Relaxed surfaces of ThLa2 (I4/mmm)

Miller indices refer to the conventional cell with roughly a = 3.7 Å, c = 15.7 Å. A slab's termination, or an adsorbate's site, needn't be the most stable one. Unless it was free, the lattice is the bulk crystal's, which may come from another functional.

A (001) slab (2 La and 1 Th atoms), relaxed in RPBE:
3
Lattice="3.6816 0 0 0 3.6816 0 0 0 20.6182" pbc="T T F"
La 0 0 7.934
Th 1.841 1.841 10.309
La 0 0 12.684

A (001) slab with H added as an adsorbate (1 H, 4 La and 2 Th atoms), relaxed in RPBE with the first 4 atoms held:
7
Lattice="3.6816 3.6816 0 -3.6816 3.6816 0 0 0 20.6182" pbc="T T F"
La 0 0 6.684
La 0 3.682 6.684
Th -1.841 1.841 9.059
Th 1.841 1.841 9.059
La -0.001 0.001 11.478
La 0 3.681 11.48
H -1.843 1.843 11.557

A (001) slab with O added as an adsorbate (4 La, 1 O and 2 Th atoms), relaxed in RPBE with the first 4 atoms held:
7
Lattice="3.6816 3.6816 0 -3.6816 3.6816 0 0 0 20.6182" pbc="T T F"
La 0 0 6.684
La 0 3.682 6.684
Th -1.841 1.841 9.059
Th 1.841 1.841 9.059
La 0 0 11.47
La 0 3.682 11.47
O -1.841 1.841 11.612
